Relaxed surfaces of Li6In3Sn (P21/m)

Miller indices refer to the conventional cell with roughly a = 8.1 Å, b = 4.8 Å, c = 10.7 Å, beta = 111.6°. A slab's termination, or an adsorbate's site, needn't be the most stable one. Unless it was free, the lattice is the bulk crystal's, which may come from another functional.

A (101) slab (12 In, 24 Li and 4 Sn atoms), relaxed in r2SCAN:
40
Lattice="4.7717 0 0 0 15.429 0 0 0 23.1524" pbc="T T F"
Li 1.193 1.589 7.302
Li 1.193 13.761 7.288
Li 1.193 4.668 7.412
Li 1.193 10.664 7.35
Li 1.193 7.764 7.493
In 3.579 3.025 7.937
In 3.579 12.309 7.934
In 3.579 6.161 8.124
Li 3.579 15.362 8.107
Sn 3.579 9.253 8.178
Sn 1.193 15.382 9.632
In 1.193 3.085 9.878
Li 1.193 9.286 9.908
In 1.193 12.328 9.913
In 1.193 6.198 10.099
Li 3.579 4.496 10.649
Li 3.579 7.749 10.611
Li 3.579 10.883 10.63
Li 3.579 1.396 10.71
Li 3.579 14.002 10.733
Li 1.193 1.427 12.419
Li 1.193 14.033 12.443
Li 1.193 4.546 12.522
Li 1.193 7.68 12.542
Li 1.193 10.933 12.503
In 3.579 9.231 13.053
In 3.579 3.101 13.24
Li 3.579 6.143 13.245
In 3.579 12.344 13.275
Sn 3.579 0.047 13.52
Li 1.193 0.067 15.045
Sn 1.193 6.176 14.974
In 1.193 9.268 15.028
In 1.193 3.12 15.218
In 1.193 12.404 15.215
Li 3.579 7.665 15.659
Li 3.579 10.761 15.74
Li 3.579 4.764 15.802
Li 3.579 1.668 15.864
Li 3.579 13.84 15.85

A (001) slab (12 In, 24 Li and 4 Sn atoms), relaxed in r2SCAN with the first 22 atoms held:
40
Lattice="4.7717 0 0 0 8.1155 0 0 0 33.5278" pbc="T T F"
Li 1.193 4.055 11.542
Li 3.579 0.509 12.219
Sn 1.193 6.884 12.428
In 3.579 3.447 13.077
Li 1.193 1.63 13.506
Li 3.579 6.485 14.108
In 1.193 4.668 14.538
Sn 3.579 1.231 15.187
Li 1.193 7.607 15.396
Li 3.579 4.061 16.072
Li 1.193 2.304 16.423
In 3.579 6.906 17.105
Li 1.193 5.296 17.462
Li 3.579 1.64 18.039
In 1.193 0.058 18.536
In 3.579 4.369 19.013
Li 1.193 2.786 19.511
Li 3.579 7.246 20.088
In 1.193 5.636 20.445
Li 3.579 2.122 21.127
Li 1.193 0.366 21.477
Li 3.579 4.935 22.154
Li 1.193 0.77 7.435
In 3.579 2.452 7.391
Li 3.579 5.339 7.992
In 1.193 3.78 8.533
In 3.579 8.057 9.006
Li 1.193 6.488 9.573
Li 3.579 2.847 10.278
In 1.193 1.24 10.411
Li 3.579 5.836 11.164
Sn 1.193 3.224 22.296
In 3.579 7.809 23.05
Li 1.193 6.073 23.467
Li 3.579 2.848 23.968
In 1.193 1.041 24.447
Li 1.193 3.919 25.245
Sn 3.579 5.689 25.21
Li 3.579 0.403 25.919
Li 1.193 6.701 26.295

A (100) slab (12 In, 24 Li and 4 Sn atoms), relaxed in r2SCAN:
40
Lattice="4.7717 0 0 0 10.5978 0 0 0 28.0884" pbc="T T F"
Li 3.579 1.274 7.215
Li 3.579 6.868 7.18
Li 1.193 3.243 7.3
In 1.193 8.491 7.671
In 3.579 4.236 8.533
Sn 1.193 0.653 8.558
Li 1.193 5.892 8.875
Li 3.579 9.661 9.029
In 3.579 7.025 10.119
Li 3.579 1.588 10.16
In 1.193 3.361 10.247
Li 1.193 8.815 10.591
Li 3.579 4.38 11.527
Li 1.193 0.765 11.689
In 1.193 6.129 11.948
Sn 3.579 9.719 11.998
In 3.579 1.892 13.191
Li 1.193 3.508 13.209
Li 3.579 7.2 13.182
Li 1.193 8.924 13.442
Li 3.579 4.499 14.646
In 1.193 0.933 14.898
Li 1.193 6.223 14.906
Li 3.579 9.915 14.88
Sn 1.193 3.704 16.09
In 3.579 7.294 16.141
Li 3.579 2.06 16.4
Li 1.193 9.043 16.561
Li 3.579 4.608 17.498
In 3.579 10.061 17.842
Li 1.193 1.237 17.929
In 1.193 6.398 17.969
Li 1.193 3.762 19.06
Li 3.579 7.531 19.213
Sn 3.579 2.172 19.53
In 1.193 9.186 19.555
In 3.579 4.932 20.417
Li 3.579 10.18 20.788
Li 1.193 1.551 20.874
Li 1.193 6.555 20.908

A (102) slab (18 In, 36 Li and 6 Sn atoms), relaxed in r2SCAN with the first 27 atoms held:
60
Lattice="4.7717 0 0 0 22.2601 0 0 0 27.0334" pbc="T T F"
Li 3.579 17.621 11.226
Li 3.579 6.368 11.262
Li 1.193 1.593 11.467
In 1.193 12.939 11.645
In 3.579 3.411 11.894
Li 3.579 14.577 11.906
In 1.193 9.816 12.22
Li 1.193 21.096 12.203
Li 3.579 11.417 12.619
Sn 3.579 0.486 12.793
Sn 1.193 6.776 12.847
Li 1.193 18.106 13.021
Li 3.579 8.427 13.437
In 3.579 19.706 13.42
In 1.193 3.852 13.746
Li 1.193 14.945 13.735
In 3.579 16.584 13.996
Li 3.579 5.669 14.173
Li 1.193 0.894 14.378
Li 1.193 11.902 14.414
Li 3.579 2.623 14.848
Li 3.579 13.63 14.884
Li 1.193 8.856 15.09
In 1.193 20.201 15.267
In 3.579 10.673 15.516
Li 3.579 21.839 15.528
Li 1.193 6.098 15.826
Li 1.193 19.699 7.3
Li 3.579 21.429 7.725
Li 1.193 16.693 8.048
In 3.579 18.399 8.247
Li 1.193 13.867 8.759
Sn 3.579 15.443 9.152
Sn 1.193 21.853 9.169
Li 1.193 10.807 9.447
In 3.579 12.45 9.766
Li 3.579 1.191 9.892
Li 1.193 7.781 10.129
In 1.193 18.982 10.134
In 3.579 9.352 10.34
Li 3.579 20.728 10.54
Li 1.193 15.946 10.781
Li 1.193 4.611 10.865
In 1.193 17.118 15.867
Li 3.579 18.792 16.233
Li 1.193 3.118 16.498
Sn 3.579 7.814 16.5
Sn 1.193 14.116 16.493
Li 3.579 15.711 16.886
In 3.579 4.586 17.105
In 1.193 11.171 17.406
Li 1.193 22.077 17.466
Li 3.579 12.9 17.64
In 3.579 1.479 17.672
Li 1.193 8.115 17.988
Li 3.579 9.918 18.412
In 1.193 5.156 18.937
Li 3.579 6.725 19.133
In 1.193 2.157 19.257
Li 3.579 3.637 19.929

A (20-1) slab (18 In, 36 Li and 6 Sn atoms), relaxed in r2SCAN:
60
Lattice="4.7717 0 0 0 19.8837 0 0 0 26.8605" pbc="T T F"
Li 3.579 2.808 7.261
Li 3.579 19.763 7.844
Li 1.193 4.609 8.015
In 3.579 16.769 8.064
Sn 1.193 1.64 8.205
Li 3.579 13.77 8.31
Li 1.193 18.37 8.801
In 3.579 10.783 9.109
In 1.193 15.262 9.146
Li 3.579 7.667 9.366
Li 1.193 12.33 9.459
In 3.579 4.772 9.554
In 1.193 9.165 9.866
Li 3.579 1.656 9.978
Li 1.193 6.302 10.581
Sn 3.579 18.523 10.559
In 1.193 3.285 10.726
Li 3.579 15.679 10.837
Li 1.193 0.319 10.98
Li 3.579 12.675 11.295
Li 1.193 17.231 11.492
Li 3.579 9.489 11.903
Li 1.193 14.17 11.914
Sn 1.193 11.222 12.111
In 3.579 6.524 12.226
Li 3.579 3.531 12.379
Li 1.193 8.201 12.848
In 3.579 0.586 12.856
In 1.193 4.978 13.348
Li 3.579 17.507 13.362
Li 1.193 2.076 13.498
In 3.579 14.605 13.512
Li 3.579 11.382 14.013
In 1.193 18.997 14.004
Li 1.193 16.052 14.482
In 1.193 13.059 14.635
Sn 3.579 8.361 14.75
Li 3.579 5.413 14.947
Li 1.193 10.094 14.957
Li 3.579 2.351 15.369
Li 1.193 6.908 15.566
Li 3.579 19.264 15.88
Li 1.193 3.904 16.023
In 3.579 16.298 16.134
Sn 1.193 1.06 16.301
Li 3.579 13.281 16.279
Li 1.193 17.926 16.883
In 3.579 10.418 16.994
In 1.193 14.811 17.306
Li 3.579 7.253 17.402
Li 1.193 11.916 17.495
In 3.579 4.321 17.715
In 1.193 8.8 17.752
Li 3.579 1.212 18.06
Li 1.193 5.813 18.551
Sn 3.579 17.943 18.655
In 1.193 2.814 18.797
Li 3.579 14.974 18.846
Li 1.193 19.704 19.017
Li 1.193 16.774 19.6
